Relaxed structures: F-43m NbRuSb(110) on I41/amd ZrSiO4(100)

3 cells of NbRuSb(110) on 2 of ZrSiO4(100), with [001] along [001]; the film is strained by +1.3% and −2.6% in the plane and +0.8% along its normal. The learned potential PET-MAD placed the film on the substrate, for up to three pairs of terminations. DFT then relaxed up to 6 Å on each side of the interface, with the rest of the substrate held and the rest of the film rigid, and the same atoms of each slab alone.

The interface (33 Nb, 96 O, 33 Ru, 33 Sb, 24 Si and 24 Zr atoms), relaxed in r2SCAN+rVV10:
243
Lattice="5.9897 0 0 0 13.211 0 0 0 56" pbc="T T F"
O 4.749 3.301 6.656
O 5.731 6.604 6.654
O 4.749 9.906 6.656
O 5.731 13.209 6.654
O 3.387 1.187 7.7
O 1.107 2.111 7.698
Si 5.958 3.301 7.713
O 1.106 4.492 7.697
O 3.385 5.413 7.697
Si 4.524 6.603 7.713
O 3.387 7.793 7.7
O 1.107 8.716 7.698
Si 5.958 9.906 7.713
O 1.106 11.097 7.697
O 3.385 12.019 7.697
Si 4.524 13.208 7.713
Zr 3.065 3.301 7.875
Zr 1.425 6.603 7.874
Zr 3.065 9.906 7.875
Zr 1.425 13.209 7.874
O 4.981 3.302 9.062
O 5.503 6.604 9.061
O 4.981 9.907 9.062
O 5.503 13.209 9.061
O 1.899 -0.001 9.912
O 2.592 3.302 9.911
O 1.899 6.604 9.912
O 2.592 9.908 9.911
Si 2.987 -0.001 11.128
Zr 5.971 0 11.125
O 4.055 1.22 11.132
O 0.436 2.082 11.132
Si 1.505 3.302 11.128
Zr 4.512 3.303 11.125
O 0.436 4.522 11.133
O 4.056 5.385 11.133
Si 2.987 6.604 11.128
Zr 5.971 6.605 11.125
O 4.055 7.825 11.132
O 0.436 8.687 11.132
Si 1.505 9.907 11.128
Zr 4.512 9.908 11.125
O 0.436 11.127 11.133
O 4.056 11.99 11.133
O 1.922 0 12.347
O 2.571 3.303 12.347
O 1.922 6.606 12.347
O 2.571 9.908 12.347
O 5.565 0 13.213
O 4.917 3.303 13.213
O 5.565 6.606 13.213
O 4.917 9.908 13.213
Zr 1.497 0 14.431
Si 4.492 0 14.431
O 3.419 1.218 14.431
O 1.073 2.085 14.431
Si 0 3.303 14.431
Zr 2.995 3.303 14.431
O 1.073 4.521 14.431
O 3.419 5.387 14.431
Zr 1.497 6.606 14.431
Si 4.492 6.606 14.431
O 3.419 7.824 14.431
O 1.073 8.69 14.431
Si 0 9.908 14.431
Zr 2.995 9.908 14.431
O 1.073 11.126 14.431
O 3.419 11.993 14.431
O 5.565 0 15.649
O 4.917 3.303 15.649
O 5.565 6.606 15.649
O 4.917 9.908 15.649
O 1.922 0 16.516
O 2.571 3.303 16.516
O 1.922 6.606 16.516
O 2.571 9.908 16.516
Zr 0 0 17.734
Si 2.995 0 17.734
O 4.068 1.218 17.734
O 0.424 2.085 17.734
Si 1.497 3.303 17.734
Zr 4.492 3.303 17.734
O 0.424 4.521 17.734
O 4.068 5.387 17.734
Zr 0 6.606 17.734
Si 2.995 6.606 17.734
O 4.068 7.824 17.734
O 0.424 8.69 17.734
Si 1.497 9.908 17.734
Zr 4.492 9.908 17.734
O 0.424 11.126 17.734
O 4.068 11.993 17.734
O 1.922 0 18.952
O 2.571 3.303 18.952
O 1.922 6.606 18.952
O 2.571 9.908 18.952
O 5.565 0 19.819
O 4.917 3.303 19.819
O 5.565 6.606 19.819
O 4.917 9.908 19.819
O 3.429 1.218 21.041
O 1.072 2.08 21.03
Si 0.004 3.3 21.032
Zr 2.998 3.301 21.024
O 1.077 4.515 21.028
O 3.427 5.384 21.04
Zr 1.498 6.604 21.037
Si 4.498 6.604 21.044
O 3.422 7.821 21.049
Zr 2.999 9.911 21.039
Si 5.986 9.91 21.043
O 1.074 11.126 21.039
O 3.417 11.997 21.028
Zr 1.5 13.207 21.026
Si 4.498 13.207 21.04
O 1.072 8.692 21.05
O 4.9 9.937 22.248
O 4.923 3.293 22.257
O 5.579 6.59 22.257
O 5.574 13.199 22.259
O 1.933 0.009 23.113
O 2.581 3.272 23.101
O 1.919 6.559 23.119
O 2.586 9.95 23.138
O 0.427 4.525 24.247
O 4.082 7.8 24.238
O 0.394 8.682 24.156
O 0.433 2.068 24.345
Si 1.486 3.3 24.297
Zr 4.503 3.298 24.322
Zr 0.012 6.62 24.346
Si 2.995 6.601 24.331
Si 1.491 9.855 24.332
O 4.094 11.976 24.264
Zr 0.047 13.172 24.342
Si 3.037 13.195 24.3
O 4.092 1.212 24.367
O 4.073 5.384 24.362
Zr 4.464 9.877 24.354
O 0.441 11.087 24.394
O 2.567 3.342 25.507
O 1.973 13.137 25.531
O 1.931 6.709 25.559
O 2.523 9.628 25.571
Sb 5.322 8.056 27.219
Sb 5.467 3.651 27.285
Nb 2.27 8.04 27.329
Sb 5.321 12.455 27.282
Ru 3.717 10.275 27.432
Nb 2.466 3.648 27.542
Nb 2.348 12.506 27.474
Ru 3.782 1.464 27.62
Ru 3.776 5.845 27.554
Nb 5.195 5.849 29.538
Ru 0.74 8.073 29.483
Nb 5.194 10.277 29.492
Nb 5.203 1.453 29.585
Ru 0.759 3.661 29.619
Sb 2.183 5.887 29.602
Sb 2.199 10.251 29.564
Ru 0.746 12.458 29.564
Sb 2.18 1.448 29.655
Nb 2.229 8.069 31.738
Sb 5.237 8.07 31.718
Ru 3.716 10.253 31.741
Ru 3.728 1.446 31.78
Nb 2.219 3.668 31.764
Sb 5.201 3.667 31.769
Ru 3.719 5.882 31.758
Sb 5.218 12.449 31.751
Nb 2.225 12.45 31.756
Sb 2.221 1.457 33.939
Nb 5.22 1.456 33.938
Ru 0.73 3.657 33.938
Sb 2.221 5.861 33.939
Nb 5.22 5.86 33.938
Ru 0.73 8.061 33.938
Sb 2.221 10.264 33.939
Nb 5.22 10.264 33.938
Ru 0.73 12.464 33.938
Ru 3.725 1.455 36.129
Nb 2.225 3.658 36.128
Sb 5.216 3.659 36.13
Ru 3.725 5.859 36.129
Nb 2.225 8.062 36.128
Sb 5.216 8.062 36.13
Ru 3.725 10.263 36.129
Nb 2.225 12.466 36.128
Sb 5.216 12.466 36.13
Sb 2.221 1.457 38.321
Nb 5.22 1.456 38.319
Ru 0.73 3.657 38.32
Sb 2.221 5.861 38.321
Nb 5.22 5.86 38.319
Ru 0.73 8.061 38.32
Sb 2.221 10.264 38.321
Nb 5.22 10.264 38.319
Ru 0.73 12.464 38.32
Ru 3.725 1.455 40.511
Nb 2.225 3.658 40.51
Sb 5.216 3.659 40.512
Ru 3.725 5.859 40.511
Nb 2.225 8.062 40.51
Sb 5.216 8.062 40.512
Ru 3.725 10.263 40.511
Nb 2.225 12.466 40.51
Sb 5.216 12.466 40.512
Sb 2.221 1.457 42.703
Nb 5.22 1.456 42.701
Ru 0.73 3.657 42.702
Sb 2.221 5.861 42.703
Nb 5.22 5.86 42.701
Ru 0.73 8.061 42.702
Sb 2.221 10.264 42.703
Nb 5.22 10.264 42.701
Ru 0.73 12.464 42.702
Ru 3.729 1.455 44.869
Nb 2.234 3.661 44.864
Sb 5.22 3.659 44.903
Ru 3.729 5.859 44.869
Nb 2.234 8.064 44.864
Sb 5.22 8.062 44.903
Ru 3.729 10.263 44.869
Nb 2.234 12.468 44.864
Sb 5.22 12.466 44.903
Sb 2.202 1.458 47.015
Sb 2.202 5.862 47.015
Sb 2.202 10.266 47.015
Nb 5.198 1.461 47.138
Ru 0.776 3.659 47.072
Nb 5.198 5.864 47.138
Ru 0.776 8.063 47.072
Nb 5.198 10.268 47.138
Ru 0.776 12.467 47.072
Ru 3.723 1.459 49.106
Nb 2.275 3.658 49.111
Ru 3.723 5.863 49.106
Nb 2.275 8.062 49.111
Ru 3.723 10.266 49.106
Nb 2.275 12.466 49.111
Sb 5.322 3.659 49.415
Sb 5.322 8.062 49.415
Sb 5.322 12.466 49.415

The strained slab of F-43m NbRuSb(110) alone (33 Nb, 33 Ru and 33 Sb atoms), relaxed in r2SCAN+rVV10:
99
Lattice="5.9897 0 0 0 13.211 0 0 0 35.84" pbc="T T F"
Sb 5.552 3.632 6.756
Sb 5.552 8.035 6.756
Sb 5.552 12.439 6.756
Ru 3.886 1.43 7.13
Nb 2.44 3.631 7.145
Ru 3.886 5.834 7.13
Nb 2.44 8.035 7.145
Ru 3.886 10.237 7.131
Nb 2.44 12.438 7.145
Nb 5.327 1.429 9.099
Ru 0.912 3.631 9.149
Nb 5.327 5.833 9.099
Ru 0.912 8.035 9.149
Nb 5.327 10.237 9.099
Ru 0.912 12.438 9.149
Sb 2.338 1.429 9.218
Sb 2.338 5.833 9.218
Sb 2.338 10.236 9.218
Sb 5.373 3.631 11.338
Sb 5.373 8.035 11.338
Sb 5.373 12.438 11.338
Ru 3.874 1.429 11.363
Nb 2.382 3.631 11.367
Ru 3.874 5.833 11.363
Nb 2.382 8.034 11.367
Ru 3.874 10.236 11.363
Nb 2.382 12.438 11.367
Sb 2.376 1.429 13.54
Nb 5.374 1.429 13.538
Ru 0.885 3.63 13.539
Sb 2.376 5.833 13.54
Nb 5.374 5.833 13.538
Ru 0.885 8.033 13.539
Sb 2.376 10.237 13.54
Nb 5.374 10.236 13.538
Ru 0.885 12.437 13.539
Ru 3.88 1.428 15.73
Nb 2.38 3.631 15.729
Sb 5.371 3.631 15.731
Ru 3.88 5.831 15.73
Nb 2.38 8.034 15.729
Sb 5.371 8.035 15.731
Ru 3.88 10.235 15.73
Nb 2.38 12.438 15.729
Sb 5.371 12.438 15.731
Sb 2.376 1.429 17.922
Nb 5.374 1.429 17.92
Ru 0.885 3.63 17.921
Sb 2.376 5.833 17.922
Nb 5.374 5.833 17.92
Ru 0.885 8.033 17.921
Sb 2.376 10.237 17.922
Nb 5.374 10.236 17.92
Ru 0.885 12.437 17.921
Ru 3.88 1.428 20.112
Nb 2.38 3.631 20.111
Sb 5.371 3.631 20.113
Ru 3.88 5.831 20.112
Nb 2.38 8.034 20.111
Sb 5.371 8.035 20.113
Ru 3.88 10.235 20.112
Nb 2.38 12.438 20.111
Sb 5.371 12.438 20.113
Sb 2.376 1.429 22.304
Nb 5.374 1.429 22.302
Ru 0.885 3.63 22.303
Sb 2.376 5.833 22.304
Nb 5.374 5.833 22.302
Ru 0.885 8.033 22.303
Sb 2.376 10.237 22.304
Nb 5.374 10.236 22.302
Ru 0.885 12.437 22.303
Ru 3.884 1.428 24.469
Nb 2.389 3.633 24.465
Sb 5.375 3.631 24.504
Ru 3.884 5.831 24.469
Nb 2.389 8.037 24.465
Sb 5.375 8.035 24.504
Ru 3.884 10.235 24.469
Nb 2.389 12.441 24.465
Sb 5.375 12.438 24.504
Sb 2.357 1.431 26.615
Sb 2.357 5.835 26.615
Sb 2.357 10.238 26.615
Nb 5.353 1.433 26.738
Ru 0.93 3.632 26.672
Nb 5.353 5.837 26.738
Ru 0.93 8.035 26.672
Nb 5.353 10.24 26.738
Ru 0.93 12.439 26.672
Ru 3.878 1.431 28.707
Nb 2.43 3.631 28.712
Ru 3.878 5.835 28.707
Nb 2.43 8.034 28.712
Ru 3.878 10.239 28.707
Nb 2.43 12.438 28.712
Sb 5.477 3.631 29.016
Sb 5.477 8.035 29.016
Sb 5.477 12.438 29.016
